Relaxed crystal structures

Pt2Si3 (P-4m2), relaxed in r2SCAN:
{"group": "P-4m2", "cell": {"a": 3.924, "c": 5.708}, "sites": [["Pt", "1a", 0, 0, 0], ["Pt", "1b", 0.5, 0.5, 0], ["Si", "2g", 0, 0.5, 0.2585], ["Si", "1d", 0, 0, 0.5]]}

Pt2Si3 (P21/c), relaxed in r2SCAN:
{"group": "P2_1/c", "cell": {"a": 6.691, "b": 6.02, "c": 15.879, "beta": 89.93}, "sites": [["Pt", "4e", 0.0977, 0.2082, 0.1675], ["Pt", "4e", 0.1452, 0.1994, 0.4927], ["Pt", "4e", 0.3496, 0.7079, 0.3281], ["Pt", "4e", 0.3937, 0.7022, 0.0116], ["Si", "4e", 0.1194, 0.5935, 0.1068], ["Si", "4e", 0.1174, 0.6636, 0.7227], ["Si", "4e", 0.1313, 0.573, 0.4418], ["Si", "4e", 0.3686, 0.0921, 0.3795], ["Si", "4e", 0.369, 0.1679, 0.7605], ["Si", "4e", 0.3808, 0.0616, 0.081]]}

Pt3Si7 (Im-3m), relaxed in r2SCAN:
{"group": "Im-3m", "cell": {"a": 8.592}, "sites": [["Pt", "12e", 0.3202, 0, 0], ["Si", "12d", 0.25, 0, 0.5], ["Si", "16f", 0.1698, 0.1698, 0.1698]]}
